Relaxed structures from a DFT study of these cases:
- the reaction Ni(tfac)* + Cl* + Htfac(g) → Ni(tfac)2* + HCl(g) (tfac = trifluoroacetylacetonate) at a top Ni atom (originally bonded to 5 Cl) on NiCl2(10-14)
- the reaction Ni(tfac)2* → Ni vacancy + Ni(tfac)2(g) (tfac = trifluoroacetylacetonate) at a top Ni atom (originally bonded to 5 Cl) on NiCl2(10-14)
- the reaction Ni* + 2 Cl* → Ni vacancy + NiCl2(g) at a top Ni atom (originally bonded to 5 Cl) on NiCl2(10-14)
- the reaction Ni* + 2 Cl* + 2 Htfac(g) → Ni vacancy + Ni(tfac)2(g) + 2 HCl(g) (tfac = trifluoroacetylacetonate) at a top Ni atom (originally bonded to 5 Cl) on NiCl2(10-14)
- the etch reaction NiCl2(s) + 2 Htfac(g) → Ni(tfac)2(g) + 2 HCl(g) (tfac = trifluoroacetylacetonate) of bulk NiCl2 (R-3m)
- a top Ni atom (originally bonded to 5 Cl) carrying 1 tfac (the surface has 1 Cl fewer; tfac = trifluoroacetylacetonate) on NiCl2(10-14)
- a top Ni atom (originally bonded to 5 Cl) carrying 2 tfac (the surface has 2 Cl fewer; tfac = trifluoroacetylacetonate) on NiCl2(10-14)

They can include metastable forms and reference structures, such as a clean host or a free molecule. Learned potentials proposed many of the starting structures, and made any amorphous part.

A slab (C10Cl46F6H8Ni24O4, net moment 48 μB), relaxed in r2SCAN+rVV10 with the first 18 atoms held:
98
Lattice="12.4831 0 0 -4.6805 11.5724 0 0 0 27.5" pbc="T T F"
Cl 9.55 1.821 6
Cl 6.689 3.749 6
Cl 3.828 5.678 6
Cl 0.968 7.607 6
Cl -1.893 9.536 6
Cl 7.73 11.464 6
Cl 4.924 1.132 6.312
Cl 2.064 3.06 6.312
Cl -0.797 4.989 6.312
Cl 8.825 6.918 6.312
Cl 5.965 8.847 6.312
Cl 3.104 10.775 6.312
Ni 7.295 1.563 6.384
Ni 4.435 3.492 6.384
Ni 1.574 5.42 6.384
Ni -1.287 7.349 6.384
Ni 8.336 9.278 6.384
Ni 5.475 11.207 6.384
Ni 4.868 1.048 8.72
Cl 7.225 1.461 8.707
Ni 2.008 2.976 8.721
Cl 4.368 3.383 8.703
Ni -0.852 4.902 8.718
Cl 1.511 5.317 8.695
Ni 8.764 6.825 8.717
Cl -1.362 7.246 8.695
Cl 3.556 8.36 8.746
Ni 5.904 8.753 8.72
Cl 8.253 9.175 8.7
Cl 0.7 10.29 8.743
Ni 3.051 10.693 8.715
Cl 5.401 11.105 8.704
Cl 2.513 0.643 8.773
Cl -0.337 2.573 8.777
Cl 9.282 4.494 8.772
Cl 6.418 6.416 8.775
Cl 4.824 0.962 11.123
Cl 1.998 2.912 11.108
Cl -0.853 4.874 11.091
Cl 8.728 6.798 11.09
Cl 1.143 7.866 11.137
Ni 3.505 8.282 11.129
Cl 5.847 8.698 11.107
Cl -1.724 9.816 11.137
Ni 0.64 10.204 11.115
Cl 2.994 10.616 11.115
Ni 2.46 0.583 11.159
Ni -0.359 2.55 11.183
Ni 9.26 4.467 11.164
Cl 4.018 5.954 11.175
Ni 6.387 6.354 11.175
Cl 0.08 0.201 11.25
Cl 9.792 2.143 11.32
Cl 6.912 4.023 11.324
Ni -1.823 9.693 13.441
Cl 9.312 4.568 13.5
Ni 3.971 5.863 13.49
Ni 1.055 7.735 13.451
Cl 3.416 8.214 13.546
Cl 0.568 10.08 13.52
Ni 0.011 0.167 13.587
Cl 2.422 0.477 13.584
Cl -0.264 2.515 13.583
Cl 6.318 6.377 13.559
Ni 9.846 2.299 13.745
Cl 8.388 9.492 13.746
Ni 6.969 4.024 13.756
Cl -1.214 7.51 13.848
O 7.865 1.932 13.865
Cl 4.624 3.719 13.914
Cl 1.7 5.579 13.866
O 10.398 0.306 13.984
H 5.398 1.262 14.444
C 7.498 1.027 14.685
C 4.994 11.343 14.903
C 8.346 0.002 15.179
C 6.122 1.112 15.243
F 5.88 9.165 15.325
O 9.986 2.409 15.738
O 7.43 3.928 15.66
H 5.858 0.231 15.821
C 5.742 10.391 15.845
H 6.079 1.999 15.882
H 7.868 6.754 16.002
H 3.24 10.968 15.964
F 6.977 10.89 16.073
C 8.061 4.692 16.445
C 10.072 3.226 16.694
H 6.417 6.037 16.699
C 7.504 6.049 16.757
F -0.057 2.981 16.865
F 5.143 10.259 17.03
C 9.278 4.308 17.053
C 11.293 2.917 17.583
H 7.831 6.409 17.731
H 9.639 4.922 17.864
F 11.194 1.664 18.066
F -1.05 3.741 18.633

A slab (C10Cl46F6H8Ni24O4, net moment 48 μB), relaxed in r2SCAN+rVV10 with the first 18 atoms held:
98
Lattice="12.4831 0 0 -4.6805 11.5724 0 0 0 27.5" pbc="T T F"
Cl 9.55 1.821 6
Cl 6.689 3.749 6
Cl 3.828 5.678 6
Cl 0.968 7.607 6
Cl -1.893 9.536 6
Cl 7.73 11.464 6
Cl 4.924 1.132 6.312
Cl 2.064 3.06 6.312
Cl -0.797 4.989 6.312
Cl 8.825 6.918 6.312
Cl 5.965 8.847 6.312
Cl 3.104 10.775 6.312
Ni 7.295 1.563 6.384
Ni 4.435 3.492 6.384
Ni 1.574 5.42 6.384
Ni -1.287 7.349 6.384
Ni 8.336 9.278 6.384
Ni 5.475 11.207 6.384
Ni 4.867 1.053 8.718
Cl 7.227 1.465 8.705
Ni 2.005 2.978 8.72
Cl 4.371 3.388 8.702
Ni -0.858 4.9 8.722
Cl 1.51 5.315 8.695
Ni 8.766 6.825 8.725
Cl -1.359 7.244 8.695
Ni 5.911 8.759 8.719
Cl 8.261 9.175 8.698
Cl 0.697 10.293 8.734
Ni 3.051 10.698 8.711
Cl 5.405 11.108 8.701
Cl 2.509 0.647 8.765
Cl -0.349 2.573 8.79
Cl 9.27 4.492 8.799
Cl 6.419 6.422 8.8
Cl 3.561 8.362 8.754
Cl 4.827 0.974 11.109
Cl 1.999 2.923 11.101
Cl -0.855 4.879 11.092
Cl 8.744 6.811 11.101
Cl 1.161 7.869 11.141
Ni 3.516 8.304 11.133
Cl 5.859 8.734 11.107
Ni 0.643 10.212 11.103
Cl 2.995 10.634 11.103
Ni 2.469 0.597 11.153
Ni -0.364 2.556 11.194
Ni 9.264 4.463 11.197
Cl 4.05 5.978 11.233
Ni 6.408 6.39 11.202
Cl -1.723 9.826 11.154
Cl 0.089 0.201 11.261
Cl 9.787 2.131 11.386
Cl 6.913 4.057 11.432
Cl 9.369 4.571 13.518
Ni 1.064 7.767 13.46
Ni -1.769 9.748 13.467
Cl 0.598 10.09 13.487
Ni 0.058 0.221 13.586
Cl 2.457 0.531 13.566
Cl -0.235 2.556 13.584
Ni 4.008 5.966 13.554
Cl 6.385 6.515 13.589
Cl 3.438 8.282 13.553
Ni 9.88 2.284 13.844
Ni 7.014 4.207 13.882
Cl 1.731 5.634 13.913
Cl -1.202 7.55 13.872
Cl 8.457 9.562 13.876
O 10.497 0.311 14.078
O 7.916 1.904 14.078
Cl 4.697 3.905 14.13
F 5.319 1.206 14.617
H 6.021 9.243 14.73
C 7.658 0.938 14.86
C 5.111 11.162 14.88
C 3.786 11.444 15.233
C 6.267 0.984 15.529
C 5.744 9.964 15.5
O 7.62 4.132 15.726
O 10.062 2.422 15.822
H 8.244 6.908 15.884
H 3.338 10.741 15.915
H 6.663 10.257 16.012
H 5.074 9.484 16.209
F 1.276 11.416 16.172
F 6.218 1.965 16.433
C 8.322 4.875 16.464
C 10.224 3.272 16.739
H 6.796 6.349 16.724
C 7.884 6.288 16.713
F 0.071 2.841 16.864
C 9.518 4.421 17.068
C -1.042 2.914 17.615
H 8.3 6.689 17.636
H 9.939 5.039 17.848
F 11.257 1.701 18.172
F -0.8 3.78 18.609

A slab (C10Cl46F6H8Ni24O4, net moment 48 μB), relaxed in r2SCAN+rVV10 with the first 18 atoms held:
98
Lattice="12.4831 0 0 -4.6805 11.5724 0 0 0 27.5" pbc="T T F"
Cl 9.55 1.821 6
Cl 6.689 3.749 6
Cl 3.828 5.678 6
Cl 0.968 7.607 6
Cl -1.893 9.536 6
Cl 7.73 11.464 6
Cl 4.924 1.132 6.312
Cl 2.064 3.06 6.312
Cl -0.797 4.989 6.312
Cl 8.825 6.918 6.312
Cl 5.965 8.847 6.312
Cl 3.104 10.775 6.312
Ni 7.295 1.563 6.384
Ni 4.435 3.492 6.384
Ni 1.574 5.42 6.384
Ni -1.287 7.349 6.384
Ni 8.336 9.278 6.384
Ni 5.475 11.207 6.384
Ni 4.87 1.054 8.707
Cl 7.233 1.461 8.705
Ni 2.003 2.982 8.715
Cl 4.373 3.389 8.699
Ni -0.859 4.906 8.732
Cl 1.508 5.316 8.694
Ni 8.768 6.826 8.737
Cl -1.358 7.247 8.696
Cl 3.557 8.357 8.744
Ni 5.909 8.755 8.719
Cl 8.261 9.177 8.699
Cl 0.693 10.291 8.722
Ni 3.051 10.693 8.707
Cl 5.406 11.105 8.703
Cl 2.505 0.652 8.756
Cl -0.359 2.578 8.806
Cl 9.281 4.495 8.84
Cl 6.426 6.422 8.798
Ni 2.481 0.608 11.134
Cl 4.835 0.975 11.09
Cl 2.01 2.934 11.091
Cl -0.839 4.891 11.112
Cl 8.744 6.832 11.116
Cl 1.144 7.864 11.125
Ni 3.505 8.282 11.124
Cl 5.845 8.727 11.103
Cl -1.739 9.832 11.136
Ni 0.633 10.208 11.082
Cl 2.986 10.618 11.098
Ni -0.353 2.576 11.208
Cl 4.039 5.956 11.203
Ni 6.404 6.384 11.207
Cl 0.097 0.225 11.264
Ni 9.284 4.499 11.264
Cl 6.962 4.067 11.426
Cl 9.792 2.145 11.51
Ni 1.052 7.738 13.439
Ni -1.783 9.74 13.448
Cl 2.507 0.552 13.548
Ni 4.003 5.875 13.526
Cl 3.395 8.242 13.537
Cl 0.558 10.106 13.467
Ni 0.131 0.269 13.573
Cl -0.168 2.597 13.598
Cl 9.395 4.653 13.603
Cl 6.312 6.506 13.574
Ni 9.946 2.348 13.922
Ni 7.055 4.198 13.889
Cl 1.725 5.592 13.886
Cl -1.205 7.548 13.856
Cl 8.453 9.616 13.906
Cl 4.699 3.753 14
O 10.594 0.377 14.255
O 7.765 2.306 14.274
H 5.828 9.459 14.482
H 3.225 11.387 14.491
H 1.634 11.483 15.238
C 7.356 0.216 15.342
C 7.373 1.708 15.352
C 5.798 11.383 15.423
C 5.742 9.891 15.473
O 10.166 2.757 15.822
O 7.122 4.624 15.805
H 4.782 9.596 15.905
H 6.523 9.485 16.117
H 3.042 11.373 16.279
C 6.956 2.356 16.512
C 10.369 0.515 16.618
C 10.254 1.905 16.732
C 6.933 3.743 16.672
H 6.685 1.743 17.359
H 5.641 11.507 17.529
C 6.578 4.307 18.059
F 5.277 4.655 18.071
C 10.245 2.487 18.16
F 9.703 3.7 18.189
F 7.295 5.396 18.338
F -0.978 2.577 18.619
F 9.559 1.7 19.007
F 6.768 3.417 19.044

A slab (C10Cl46F6H8Ni24O4, net moment 48 μB), relaxed in r2SCAN+rVV10 with the first 18 atoms held:
98
Lattice="12.4831 0 0 -4.6805 11.5724 0 0 0 27.5" pbc="T T F"
Cl 9.55 1.821 6
Cl 6.689 3.749 6
Cl 3.828 5.678 6
Cl 0.968 7.607 6
Cl -1.893 9.536 6
Cl 7.73 11.464 6
Cl 4.924 1.132 6.312
Cl 2.064 3.06 6.312
Cl -0.797 4.989 6.312
Cl 8.825 6.918 6.312
Cl 5.965 8.847 6.312
Cl 3.104 10.775 6.312
Ni 7.295 1.563 6.384
Ni 4.435 3.492 6.384
Ni 1.574 5.42 6.384
Ni -1.287 7.349 6.384
Ni 8.336 9.278 6.384
Ni 5.475 11.207 6.384
Ni 4.87 1.052 8.709
Cl 7.229 1.462 8.706
Ni 2.005 2.98 8.716
Cl 4.373 3.387 8.7
Ni -0.857 4.908 8.733
Cl 1.508 5.316 8.695
Ni 8.769 6.826 8.738
Cl -1.358 7.251 8.696
Cl 3.558 8.358 8.745
Ni 5.908 8.756 8.719
Cl 8.258 9.176 8.699
Cl 0.696 10.289 8.72
Ni 3.05 10.692 8.71
Cl 5.4 11.11 8.703
Cl 2.51 0.65 8.756
Cl -0.357 2.575 8.81
Cl 9.285 4.496 8.839
Cl 6.427 6.418 8.802
Ni 2.483 0.606 11.137
Cl 4.836 0.971 11.094
Cl 2.012 2.929 11.093
Cl -0.839 4.893 11.112
Cl 8.746 6.833 11.116
Cl 1.142 7.867 11.127
Ni 3.505 8.285 11.126
Cl 5.845 8.731 11.101
Cl -1.737 9.832 11.137
Ni 0.634 10.207 11.084
Cl 2.984 10.619 11.104
Ni -0.351 2.576 11.207
Cl 4.037 5.96 11.202
Ni 6.404 6.385 11.207
Cl 0.1 0.221 11.262
Ni 9.286 4.498 11.266
Cl 6.965 4.066 11.428
Cl 9.792 2.144 11.511
Ni 1.054 7.737 13.441
Ni 4.004 5.876 13.525
Cl 3.394 8.242 13.539
Ni -1.781 9.738 13.452
Cl 0.556 10.102 13.475
Ni 0.131 0.261 13.569
Cl 2.511 0.546 13.553
Cl -0.167 2.592 13.594
Cl 9.398 4.652 13.605
Cl 6.313 6.51 13.569
Ni 9.948 2.347 13.924
Ni 7.059 4.199 13.889
Cl 1.725 5.59 13.883
Cl -1.205 7.546 13.851
Cl 8.455 9.607 13.902
Cl 4.705 3.755 14.001
O 10.593 0.375 14.257
O 7.77 2.304 14.279
H 5.814 9.457 14.482
H 3.219 11.384 14.501
H 1.626 11.49 15.241
C 7.35 0.217 15.349
C 7.374 1.708 15.357
C 5.794 11.381 15.424
C 5.746 9.889 15.475
O 10.172 2.756 15.823
O 7.123 4.628 15.802
H 4.799 9.585 15.931
H 6.546 9.488 16.1
H 3.029 11.373 16.288
C 6.957 2.361 16.515
C 10.36 0.513 16.619
C 10.252 1.903 16.733
C 6.934 3.749 16.671
H 6.683 1.751 17.363
H 5.625 11.505 17.53
C 6.576 4.318 18.055
F 5.278 4.68 18.057
C 10.241 2.485 18.161
F 9.695 3.696 18.19
F 7.303 5.399 18.337
F -0.982 2.579 18.619
F 9.558 1.696 19.009
F 6.748 3.427 19.043

A molecule (C10F6H8NiO4, net moment 2 μB), relaxed in r2SCAN+rVV10:
29
C10F6H8NiO4
Ni 0.582 0.214 0.61
O 1.765 -1.266 0.678
C 2.263 -1.789 -0.363
C 3.159 -2.992 -0.045
F 4.187 -2.612 0.73
F 2.467 -3.925 0.622
F 3.67 -3.57 -1.143
C 2.103 -1.397 -1.682
C 1.364 -0.26 -2.07
C 1.297 0.117 -3.519
O 0.739 0.503 -1.275
H 2.601 -1.97 -2.448
H 1.621 1.152 -3.635
H 0.257 0.072 -3.848
H 1.903 -0.532 -4.147
O 0.035 1.924 1.221
C -1.166 2.188 1.527
C -1.355 3.645 1.964
F -0.61 3.903 3.049
F -2.628 3.942 2.265
F -0.962 4.479 0.991
C -2.26 1.339 1.52
C -2.176 -0.034 1.205
C -3.409 -0.883 1.277
O -1.114 -0.635 0.864
H -3.219 1.741 1.805
H -4.275 -0.333 1.635
H -3.217 -1.737 1.928
H -3.62 -1.284 0.283

A molecule (C10F6H8NiO4), relaxed in r2SCAN+rVV10:
29
C10F6H8NiO4
Ni 0.001 -0.002 -0.002
O 0.603 -1.21 1.227
C 1.821 -1.361 1.547
C 2.006 -2.446 2.608
F 1.323 -2.138 3.72
F 1.55 -3.624 2.161
F 3.293 -2.611 2.952
C 2.918 -0.681 1.057
C 2.764 0.314 0.079
C 3.957 1.033 -0.469
O 1.649 0.665 -0.415
H 3.902 -0.919 1.427
H 4.858 0.82 0.102
H 3.763 2.105 -0.478
H 4.11 0.726 -1.506
O -0.602 1.207 -1.229
C -1.822 1.374 -1.531
C -2.008 2.463 -2.589
F -1.508 3.629 -2.159
F -1.366 2.134 -3.719
F -3.299 2.662 -2.897
C -2.921 0.706 -1.029
C -2.765 -0.304 -0.067
C -3.955 -1.052 0.448
O -1.647 -0.669 0.413
H -3.907 0.959 -1.383
H -4.887 -0.552 0.198
H -3.87 -1.177 1.527
H -3.962 -2.051 0.007
